Relaxed surfaces of BiZnClO2 (P4mm)

Miller indices refer to the conventional cell with roughly a = 3.9 Å, c = 6.2 Å. A slab's termination, or an adsorbate's site, needn't be the most stable one. Unless it was free, the lattice is the bulk crystal's, which may come from another functional.

A (001) slab (6 Bi, 6 Cl, 12 O and 6 Zn atoms), relaxed in r2SCAN with the first 12 atoms held:
30
Lattice="5.4779 0 0 0 5.4779 0 0 0 32.3722" pbc="T T F"
Cl 2.739 0 13.201
Cl 0 2.739 13.201
Zn 2.739 0 15.498
Zn 0 2.739 15.498
O 1.369 1.369 16.234
O 4.108 1.369 16.234
O 1.369 4.108 16.234
O 4.108 4.108 16.234
Bi 0 0 17.359
Bi 2.739 2.739 17.359
Cl 2.739 0 19.171
Cl 0 2.739 19.171
Cl 2.739 0 7.152
Zn 2.739 0 9.283
Zn 0 2.739 9.607
O 1.364 1.375 10.203
O 4.114 1.375 10.203
O 1.364 4.103 10.203
O 4.114 4.103 10.203
Bi 0 0 11.306
Bi 2.739 2.739 11.306
Zn 2.739 0 21.414
Zn 0 2.739 21.457
O 1.38 1.359 22.207
O 4.098 1.359 22.207
O 1.38 4.119 22.207
O 4.098 4.119 22.207
Bi 0 0 23.319
Bi 2.739 2.739 23.319
Cl 0 2.739 24.962

A (100) slab (8 Bi, 8 Cl, 16 O and 8 Zn atoms), relaxed in r2SCAN:
40
Lattice="3.8734 0 0 0 11.9415 0 0 0 29.9537" pbc="T T F"
Cl 1.937 1.538 7.113
O 0 4.373 7.514
Zn 1.937 3.718 7.582
Bi 0 5.862 9.003
Bi 0 0.051 9.196
O 1.937 10.908 9.219
O 1.937 4.881 9.258
Cl 1.937 1.949 10.99
O 0 5.008 11.099
Cl 1.937 7.957 11.087
Zn 1.937 10.245 11.146
O 0 11.05 11.143
Zn 1.937 4.258 11.177
O 1.937 5.061 13.036
Bi 0 6.201 12.973
Bi 0 0.234 13.082
O 1.937 11.042 13.058
Cl 1.937 2.046 14.977
Zn 1.937 4.347 14.962
O 0 5.092 14.957
Cl 1.937 8.017 14.976
Zn 1.937 10.318 14.991
O 0 11.062 14.997
O 1.937 5.071 16.895
Bi 0 6.205 16.871
O 1.937 11.032 16.918
Bi 0 0.231 16.981
Zn 1.937 4.275 18.808
O 0 5.08 18.811
Zn 1.937 10.229 18.777
Cl 1.937 1.986 18.867
O 0 10.979 18.854
Cl 1.937 7.92 18.963
O 1.937 4.937 20.735
O 1.937 10.852 20.696
Bi 0 6.022 20.758
Bi 0 11.833 20.951
Zn 1.937 9.689 22.371
O 0 10.343 22.439
Cl 1.937 7.509 22.84

A (001) slab (3 Bi, 3 Cl, 6 O and 3 Zn atoms), relaxed in r2SCAN with the first 5 atoms held:
15
Lattice="3.8734 0 0 0 3.8734 0 0 0 30.075" pbc="T T F"
Zn 1.937 1.937 13.201
O 1.937 0 13.937
O 0 1.937 13.937
Bi 0 0 15.062
Cl 1.937 1.937 16.874
Zn 1.937 1.937 7.461
O 1.937 0 8.01
O 0 1.937 8.01
Bi 0 0 9.204
Cl 1.937 1.937 10.814
Zn 1.937 1.937 19.3
O 1.937 0 19.85
O 0 1.937 19.85
Bi 0 0 21.104
Cl 1.937 1.937 22.517

A (101) slab (5 Bi, 5 Cl, 10 O and 5 Zn atoms), relaxed in r2SCAN with the first 10 atoms held:
25
Lattice="3.8734 0 0 0 7.1171 0 0 0 29.1091" pbc="T T F"
Zn 1.937 0.354 11.73
O 0 0.971 12.13
Cl 1.937 3.435 13.729
O 1.937 7.034 13.755
Bi 0 0.861 14.368
Zn 1.937 5.363 14.979
O 0 5.98 15.38
Cl 1.937 1.327 16.979
O 1.937 4.926 17.005
Bi 0 5.87 17.617
Cl 1.937 0.449 7.327
O 1.937 4.092 7.273
Bi 0 4.99 7.838
Zn 1.937 2.396 8.423
O 0 3.125 8.917
Cl 1.937 5.561 10.444
O 1.937 2.035 10.518
Bi 0 2.981 11.114
Zn 1.937 3.27 18.17
O 0 3.864 18.64
O 1.937 2.832 20.164
Cl 1.937 6.157 20.28
Bi 0 3.606 20.851
Zn 1.937 1.109 21.173
O 0 1.573 21.55

A (102) slab (6 Bi, 6 Cl, 12 O and 6 Zn atoms), relaxed in r2SCAN with the first 10 atoms held:
30
Lattice="3.8734 0 0 0 9.7808 0 0 0 27.4651" pbc="T T F"
O 1.937 6.653 11.959
Zn 1.937 4.669 12.558
Bi 0 7.339 12.85
Cl 1.937 0.199 13.103
O 0 5.119 13.141
O 1.937 3.585 14.324
Zn 1.937 1.601 14.923
Bi 0 4.272 15.215
O 0 2.051 15.506
Cl 1.937 6.912 15.468
O 1.937 3.105 7.276
Zn 1.937 1.332 8.174
Bi 0 3.812 8.157
Cl 1.937 6.418 8.291
O 0 1.679 8.558
O 1.937 0.026 9.646
Zn 1.937 7.678 10.166
Cl 1.937 3.415 10.59
Bi 0 0.59 10.669
O 0 8.216 10.733
O 1.937 0.512 16.64
Zn 1.937 8.38 17.284
Bi 0 1.161 17.678
Cl 1.937 3.812 17.698
O 0 8.733 17.853
O 1.937 7.306 18.997
Zn 1.937 5.35 19.411
O 0 5.673 19.883
Bi 0 7.841 19.904
Cl 1.937 0.71 19.954
